Relaxed point defects in InAl6Cu7O14 (R-3)

Each is one defect in a periodic cell, named by the atoms that it adds and removes. Nearby atoms may have rearranged, and its site needn't be the most stable one. Unless it was free, the lattice is the bulk crystal's, which may come from another functional.

In in place of one O atom (Al24Cu28In5O55, charge -3), loosely relaxed in r2SCAN:
112
Lattice="0 8.8992 5.6654 7.707 -4.4496 5.6654 7.707 4.4496 -5.6654" pbc="T T T"
In 7.719 4.49 -5.618
Cu 8.354 6.207 -2.856
Cu 8.878 3.111 -2.787
Cu 5.995 4.133 -2.839
O 6.517 1.402 -1.045
O 3.815 2.245 -1.042
O 6.109 4.189 -1.003
O 10.921 4.682 -1.037
O 8.301 6.078 -1.023
O 5.706 7.076 -1.032
O 11.583 2.193 -0.945
O 8.768 3.175 -0.933
O 7.705 8.967 -0.946
Al 4.907 0.97 -0.097
Al 2.23 1.983 -0.052
Al 4.442 3.803 -0.086
Al 9.394 4.796 -0.051
Al 6.699 5.762 -0.106
In 7.714 0 0.016
Al 12.62 0.969 -0.014
Al 9.955 1.95 -0.003
Al 7.14 2.912 0.03
Al 12.136 3.793 0.041
In 3.894 6.7 0.032
Al 8.832 7.695 0
Al 6.118 8.658 -0.021
Al 8.3 10.482 0.027
O 9.986 6.44 0.742
O 5.435 2.512 0.773
O 11.014 0.636 0.943
O 3.267 0.66 0.871
O 2.77 3.552 0.869
O 5.141 5.278 0.948
O 7.183 7.377 0.909
O 5.848 -0.3 0.98
O 13.576 -0.334 0.989
O 8.364 1.729 0.989
O 0.632 1.824 0.968
O 13.23 2.522 0.955
O 10.503 3.458 0.985
O 12.743 5.269 0.988
O 4.523 8.479 0.984
O 9.35 9.266 0.992
O 6.634 10.212 0.956
O 8.942 11.981 1.025
In 7.944 4.669 2.29
Cu 4.505 2.338 2.472
Cu 9.928 6.351 2.729
Cu 3.866 -2.199 2.836
Cu 8.864 -1.27 2.834
Cu 3.202 0.374 2.751
Cu 10.988 0.608 2.791
Cu 13.284 2.593 2.796
Cu 10.421 3.589 2.839
Cu 2.592 3.752 2.751
Cu 0.044 4.479 2.848
Cu 12.62 5.411 2.811
Cu 7.251 7.217 2.801
Cu 4.478 8.341 2.822
Cu 12.049 8.255 2.811
Cu 9.424 9.228 2.827
Cu 6.613 10.225 2.794
Cu 5.919 -0.16 2.853
Cu 8.418 1.633 2.881
Cu 5.138 5.173 2.862
Cu 2.16 6.374 2.879
Cu 6.526 3.033 3.197
O 10.986 0.507 4.63
O 2.51 3.905 4.622
O 6.496 -3.016 4.688
O 8.778 -1.24 4.678
O 6.067 -0.264 4.722
O 10.372 3.649 4.702
O 4.963 5.429 4.739
O 12.667 5.425 4.682
O 9.962 6.411 4.709
O 2.2 6.466 4.73
O 7.116 7.152 4.688
O 14.825 7.173 4.736
O 4.433 8.263 4.666
O 12.156 8.261 4.681
O 1.807 9.285 4.654
O 9.56 9.257 4.663
O 8.332 1.594 4.774
In 3.859 2.265 4.893
O 5.875 2.633 4.952
O 7.725 4.469 4.996
Al 7.136 -1.501 5.641
Al 9.345 0.317 5.645
Al 11.023 5.162 5.641
Al 13.197 6.976 5.65
Al 10.53 7.944 5.63
Al 2.805 7.97 5.642
Al 8.787 3.218 5.746
Al 3.322 5.16 5.7
Al 8.314 6.007 5.684
Al 5.49 6.975 5.66
Al 6.647 1.281 5.822
Al 6.114 4.199 5.859
O 7.73 -0.004 6.637
O 3.858 6.733 6.615
O 11.607 6.702 6.592
O 9.791 1.875 6.698
O 4.434 4.012 6.658
O 9.483 4.791 6.674
O 6.612 5.839 6.709
O 8.971 7.502 6.665
O 7.261 2.85 6.816
Cu 11.557 6.688 8.444
Cu 9.493 4.804 8.493
Cu 6.54 5.89 8.525
Cu 7.226 2.793 8.597

In in place of one O atom (Al24Cu28In5O55, charge +2, atomic moments summing to 0.9 μB), loosely relaxed in r2SCAN:
112
Lattice="0 8.8992 5.6654 7.707 -4.4496 5.6654 7.707 4.4496 -5.6654" pbc="T T T"
In 7.754 4.577 -5.247
In 8.5 6.879 -3.135
Cu 9.078 2.792 -2.819
Cu 5.638 4.028 -2.827
Cu 7.816 4.663 -2.476
O 6.513 1.415 -1.026
O 3.939 2.227 -1.041
O 11.564 2.238 -0.973
O 8.792 3.161 -0.983
O 6.061 4.16 -0.99
O 10.918 4.93 -1.031
O 8.262 6.006 -0.959
O 5.7 7.035 -1.036
O 7.7 8.949 -0.959
Al 2.383 1.919 -0.198
Al 4.955 0.946 -0.038
Al 12.603 0.952 -0.037
Al 9.943 1.934 0.001
Al 7.142 2.887 0.004
Al 4.446 3.777 -0.025
Al 12.082 3.799 -0.023
Al 9.333 4.741 0.027
Al 6.649 5.744 0.024
Al 8.763 7.674 0.017
Al 6.083 8.649 -0.01
Al 8.277 10.495 -0.029
O 3.294 0.675 0.911
O 10.974 0.657 0.942
O 5.501 2.523 0.934
O 13.218 2.551 0.91
O 2.786 3.467 0.899
O 10.471 3.514 0.947
O 7.695 4.442 0.942
O 7.136 7.344 0.947
O 9.372 9.195 0.945
O 6.626 10.21 0.941
O 5.88 -0.352 0.958
O 13.473 -0.358 0.996
O 8.319 1.765 0.991
O 5.069 5.271 0.979
O 12.777 5.272 0.977
O 9.72 6.334 0.993
O 4.463 8.441 0.968
O 9.023 11.871 1.002
Cu 5.934 -0.285 2.784
Cu 3.274 0.58 2.778
Cu 10.914 0.567 2.788
Cu 8.291 1.664 2.837
Cu 5.58 2.582 2.793
Cu 13.292 2.59 2.776
Cu 10.393 3.559 2.8
Cu 2.982 3.677 2.791
Cu 7.707 4.44 2.832
Cu 5.017 5.364 2.834
Cu 12.691 5.371 2.825
Cu 2.144 6.356 2.828
Cu 9.824 6.355 2.842
Cu 7.14 7.254 2.805
Cu 4.439 8.334 2.816
Cu 12.147 8.343 2.827
Cu 9.458 9.16 2.796
Cu 6.571 10.233 2.79
Cu 8.837 -1.417 2.867
O 5.976 -0.222 4.621
O 10.931 0.434 4.635
O 5.687 2.609 4.644
O 10.324 3.638 4.645
O 2.651 3.655 4.645
O 7.108 7.123 4.65
O 9.548 9.253 4.642
O 6.526 -3.063 4.696
O 8.27 1.567 4.689
O 7.71 4.442 4.715
O 4.949 5.398 4.683
O 12.657 5.409 4.67
O 2.225 6.381 4.669
O 9.898 6.375 4.691
O 14.855 7.267 4.721
O 4.426 8.262 4.667
O 12.118 8.264 4.667
O 1.781 9.263 4.697
O 8.751 -1.394 4.775
Al 6.99 -1.456 5.448
Al 9.319 0.279 5.644
Al 6.631 1.312 5.632
In 11.557 2.231 5.614
Al 10.992 5.134 5.64
Al 5.49 6.951 5.639
Al 13.208 6.987 5.611
Al 2.812 7.928 5.62
Al 10.511 7.931 5.641
In 7.726 8.886 5.646
In 3.85 2.245 5.653
Al 8.759 3.188 5.671
Al 6.091 4.186 5.666
Al 3.297 5.146 5.652
Al 8.283 5.985 5.669
O 7.664 -0.017 6.543
O 7.137 2.868 6.642
O 9.363 4.732 6.635
O 6.637 5.735 6.634
O 3.884 6.683 6.594
O 11.56 6.668 6.567
O 9.726 1.84 6.651
O 4.472 4.005 6.654
O 8.941 7.484 6.676
Cu 11.562 6.622 8.42
Cu 7.563 0.304 8.478
Cu 7.154 2.906 8.526
Cu 9.358 4.756 8.501
Cu 6.62 5.72 8.5
Cu 3.911 6.655 8.475

In in place of one O atom (Al24Cu28In5O55, charge -2, atomic moments summing to 0.7 μB), loosely relaxed in r2SCAN:
112
Lattice="0 8.8992 5.6654 7.707 -4.4496 5.6654 7.707 4.4496 -5.6654" pbc="T T T"
In 7.787 4.702 -4.96
In 8.526 6.731 -3.267
Cu 9.093 2.857 -2.828
Cu 5.617 4.067 -2.841
Cu 7.775 4.673 -2.32
O 6.489 1.432 -1.014
O 3.89 2.235 -1.013
O 11.529 2.251 -0.984
O 10.927 4.909 -0.975
O 5.72 7.061 -0.975
O 8.786 3.161 -0.918
O 6.045 4.157 -0.929
O 7.709 8.963 -0.91
O 8.267 6.016 -0.765
Al 12.627 0.98 -0.081
Al 2.266 1.91 -0.136
Al 8.27 10.528 -0.054
Al 4.911 0.955 -0.031
Al 9.937 1.954 -0.002
Al 7.126 2.897 0.031
Al 4.431 3.789 -0.031
Al 12.113 3.79 -0.016
Al 8.769 7.675 0.019
Al 6.102 8.677 0.007
Al 9.338 4.752 0.083
Al 6.656 5.76 0.081
O 13.436 -0.345 0.933
O 3.325 0.636 0.887
O 10.966 0.669 0.91
O 5.489 2.513 0.944
O 13.173 2.555 0.896
O 2.833 3.567 0.851
O 9.041 11.862 0.944
O 5.882 -0.349 0.963
O 8.307 1.751 0.998
O 10.478 3.507 0.978
O 7.687 4.414 1.01
O 5.077 5.291 1.003
O 12.798 5.288 0.972
O 7.13 7.39 1.003
O 4.465 8.479 0.976
O 9.376 9.215 0.953
O 6.614 10.25 0.954
O 9.773 6.351 1.053
Cu 8.873 -1.31 2.819
Cu 5.93 -0.295 2.802
Cu 3.105 0.643 2.787
Cu 10.952 0.61 2.759
Cu 8.309 1.676 2.831
Cu 13.483 2.534 2.784
Cu 5.533 2.569 2.799
Cu 2.912 3.644 2.787
Cu 10.433 3.555 2.82
Cu 4.978 5.342 2.848
Cu 12.754 5.367 2.825
Cu 2.152 6.318 2.807
Cu 7.134 7.271 2.83
Cu 4.445 8.357 2.817
Cu 12.139 8.351 2.808
Cu 9.462 9.232 2.793
Cu 6.56 10.317 2.797
Cu 7.701 4.43 2.867
Cu 9.869 6.381 2.872
O 6.466 -3.03 4.626
O 6.014 -0.245 4.639
O 10.96 0.501 4.597
O 5.707 2.614 4.645
O 2.249 6.364 4.645
O 12.084 8.269 4.636
O 1.839 9.243 4.621
O 9.533 9.264 4.639
O 8.792 -1.288 4.672
O 8.296 1.634 4.665
O 2.668 3.68 4.687
O 10.34 3.672 4.656
O 7.72 4.465 4.729
O 4.97 5.4 4.698
O 12.657 5.425 4.677
O 9.902 6.387 4.706
O 7.114 7.125 4.661
O 14.843 7.246 4.689
O 4.461 8.247 4.66
Al 7.082 -1.525 5.521
Al 9.338 0.301 5.617
Al 6.656 1.305 5.619
In 3.859 2.241 5.629
In 11.58 2.252 5.623
Al 11.01 5.159 5.645
Al 5.488 6.958 5.643
Al 13.229 7.024 5.586
Al 2.793 7.95 5.578
Al 10.514 7.956 5.634
In 7.711 8.903 5.633
Al 8.773 3.204 5.668
Al 6.101 4.186 5.674
Al 3.296 5.147 5.655
Al 8.288 6.003 5.675
O 7.693 0.07 6.485
O 9.743 1.883 6.626
O 7.153 2.895 6.628
O 4.496 4.008 6.646
O 9.368 4.758 6.616
O 6.645 5.745 6.62
O 3.888 6.685 6.573
O 11.556 6.694 6.564
O 8.941 7.504 6.643
Cu 11.558 6.669 8.44
Cu 7.621 0.184 8.474
Cu 7.164 2.861 8.512
Cu 9.403 4.759 8.472
Cu 6.579 5.75 8.477
Cu 3.874 6.698 8.461

In in place of one Cu atom (Al24Cu27In5O56, charge +2), relaxed in r2SCAN:
112
Lattice="0 8.8992 5.6654 7.707 -4.4496 5.6654 7.707 4.4496 -5.6654" pbc="T T T"
Cu 8.862 3.09 -2.84
Cu 5.946 4.127 -2.84
Cu 8.306 6.133 -2.84
O 6.475 1.392 -1.023
O 3.861 2.223 -0.95
O 11.557 2.23 -0.951
O 8.797 3.146 -0.995
O 6.034 4.155 -0.995
O 10.97 4.909 -1.024
O 8.289 6.045 -0.994
O 5.676 7.045 -1.023
O 7.703 8.892 -0.949
Al 7.126 2.881 -0.092
Al 9.354 4.73 -0.094
Al 6.638 5.734 -0.094
Al 4.903 0.951 -0.005
Al 12.613 0.965 0.002
Al 2.236 1.942 0.002
Al 9.943 1.944 -0.007
Al 4.419 3.765 -0.006
Al 12.138 3.77 -0.005
In 3.853 6.673 0
Al 8.758 7.637 -0.006
Al 6.079 8.626 -0.005
Al 8.271 10.44 0.002
O 7.706 4.449 0.807
O 5.879 -0.355 0.999
O 13.57 -0.355 0.989
O 3.296 0.645 0.955
O 10.982 0.658 0.964
O 0.614 1.773 0.989
O 8.306 1.792 1.005
O 5.528 2.528 0.956
O 13.207 2.532 0.954
O 2.786 3.508 0.964
O 10.459 3.521 0.955
O 5.106 5.259 1.005
O 12.78 5.268 0.997
O 9.709 6.296 1.007
O 7.133 7.296 0.956
O 4.461 8.433 0.999
O 9.352 9.181 0.965
O 6.617 10.171 0.955
O 8.935 11.929 0.99
Cu 5.985 -0.336 2.848
Cu 3.289 0.558 2.797
Cu 10.991 0.567 2.814
Cu 5.581 2.55 2.809
Cu 13.286 2.57 2.797
Cu 2.7 3.548 2.814
Cu 10.419 3.552 2.81
Cu 0 4.449 2.831
In 7.717 4.46 2.831
Cu 12.712 5.35 2.846
Cu 7.123 7.243 2.81
Cu 4.423 8.331 2.848
Cu 9.429 9.236 2.814
Cu 6.545 10.221 2.798
Cu 8.868 -1.321 2.864
Cu 8.29 1.658 2.852
Cu 4.996 5.342 2.852
Cu 2.127 6.328 2.865
Cu 9.838 6.352 2.852
Cu 12.124 8.335 2.863
O 6.477 -3.031 4.671
O 8.796 -1.273 4.707
O 6.061 -0.283 4.697
O 10.953 0.465 4.663
O 8.281 1.602 4.705
O 5.705 2.602 4.655
O 2.632 3.63 4.663
O 10.308 3.637 4.657
O 4.954 5.376 4.706
O 12.627 5.389 4.697
O 2.207 6.366 4.708
O 9.886 6.369 4.705
O 7.109 7.106 4.656
O 14.799 7.124 4.672
O 4.432 8.239 4.698
O 12.117 8.252 4.706
O 1.844 9.253 4.672
O 9.534 9.252 4.663
O 7.707 4.448 4.855
Al 7.143 -1.541 5.659
Al 9.334 0.272 5.666
Al 6.655 1.261 5.668
In 3.852 2.224 5.661
Al 3.275 5.128 5.667
Al 10.995 5.132 5.668
Al 5.471 6.954 5.668
Al 13.177 6.955 5.659
Al 2.801 7.933 5.66
Al 10.511 7.947 5.667
In 7.707 8.898 5.664
Al 8.775 3.162 5.755
Al 6.059 4.167 5.754
Al 8.286 6.016 5.756
O 7.71 0.006 6.611
O 3.856 6.667 6.613
O 11.553 6.675 6.611
O 9.737 1.853 6.685
O 7.124 2.853 6.655
O 4.443 3.987 6.684
O 9.381 4.743 6.656
O 6.616 5.751 6.656
O 8.94 7.506 6.685
Cu 7.108 2.763 8.501
Cu 9.469 4.771 8.501
Cu 6.549 5.809 8.502
Cu 3.852 6.674 8.496
Cu 11.56 6.674 8.496
In 7.707 4.449 11.328

In in place of one Cu atom (Al24Cu27In5O56, charge +1, atomic moments summing to 0.9 μB), relaxed in r2SCAN:
112
Lattice="0 8.8992 5.6654 7.707 -4.4496 5.6654 7.707 4.4496 -5.6654" pbc="T T T"
Cu 5.928 4.114 -2.85
Cu 8.306 6.155 -2.85
Cu 8.882 3.078 -2.85
O 6.473 1.394 -1.026
O 3.852 2.223 -0.952
O 11.561 2.222 -0.952
O 8.813 3.127 -1.017
O 6.009 4.151 -1.017
O 10.968 4.907 -1.027
O 8.298 6.067 -1.017
O 5.679 7.044 -1.026
O 7.707 8.899 -0.952
Al 7.13 2.891 -0.103
Al 9.345 4.728 -0.104
Al 6.645 5.727 -0.104
In 7.707 -0.001 -0.001
Al 4.904 0.96 -0.003
Al 12.609 0.961 0.002
Al 2.235 1.947 0.002
Al 9.94 1.94 -0.009
Al 4.418 3.769 -0.009
Al 12.13 3.766 -0.003
In 3.853 6.674 -0.001
Al 8.762 7.637 -0.009
Al 6.086 8.62 -0.003
Al 8.276 10.438 0.002
O 7.706 4.449 0.727
O 5.521 2.53 0.945
O 10.461 3.516 0.945
O 7.138 7.301 0.946
O 13.571 -0.358 0.983
O 5.874 -0.344 1
O 3.293 0.65 0.955
O 10.983 0.652 0.961
O 0.611 1.774 0.983
O 8.307 1.786 0.991
O 13.203 2.527 0.955
O 2.78 3.51 0.96
O 5.1 5.261 0.991
O 12.774 5.259 0.999
O 9.714 6.3 0.991
O 4.472 8.433 1
O 9.357 9.185 0.961
O 6.623 10.17 0.955
O 8.937 11.931 0.983
Cu 5.983 -0.326 2.849
Cu 3.292 0.564 2.796
Cu 10.981 0.57 2.813
Cu 5.592 2.562 2.809
Cu 13.277 2.569 2.797
Cu 2.709 3.554 2.813
Cu 10.406 3.556 2.81
In 7.714 4.459 2.831
Cu 12.702 5.345 2.847
Cu 7.128 7.23 2.81
Cu 4.434 8.328 2.849
Cu 9.429 9.225 2.813
Cu 6.55 10.214 2.797
Cu 8.863 -1.315 2.865
Cu 8.286 1.672 2.852
Cu 5.009 5.339 2.852
Cu 2.136 6.329 2.865
Cu 9.83 6.341 2.851
Cu 12.121 8.329 2.864
O 6.475 -3.033 4.678
O 8.791 -1.273 4.707
O 6.057 -0.287 4.701
O 10.942 0.465 4.662
O 8.276 1.597 4.716
O 5.702 2.598 4.669
O 2.639 3.639 4.661
O 10.314 3.637 4.671
O 4.952 5.382 4.717
O 12.633 5.387 4.7
O 2.21 6.371 4.708
O 9.893 6.368 4.716
O 7.107 7.112 4.671
O 14.802 7.123 4.678
O 4.431 8.245 4.701
O 12.12 8.248 4.706
O 9.539 9.242 4.662
O 1.843 9.256 4.678
O 7.707 4.448 4.935
Al 7.137 -1.54 5.659
Al 9.328 0.278 5.664
Al 6.651 1.261 5.67
In 3.853 2.224 5.66
Al 3.284 5.131 5.665
Al 10.996 5.128 5.67
Al 13.179 6.95 5.659
Al 5.473 6.957 5.671
Al 2.804 7.937 5.659
Al 10.509 7.938 5.664
Al 8.768 3.17 5.765
Al 6.069 4.169 5.765
Al 8.284 6.007 5.766
O 7.706 -0.001 6.613
O 3.852 6.675 6.614
O 11.561 6.674 6.613
O 9.735 1.853 6.689
O 7.115 2.83 6.678
O 4.444 3.99 6.688
O 9.405 4.747 6.678
O 6.6 5.771 6.679
O 8.941 7.503 6.689
Cu 7.707 -0.001 8.496
Cu 7.106 2.74 8.511
Cu 9.487 4.783 8.511
Cu 6.529 5.822 8.512
Cu 3.853 6.673 8.496
Cu 11.56 6.674 8.496
In 7.707 4.449 11.328
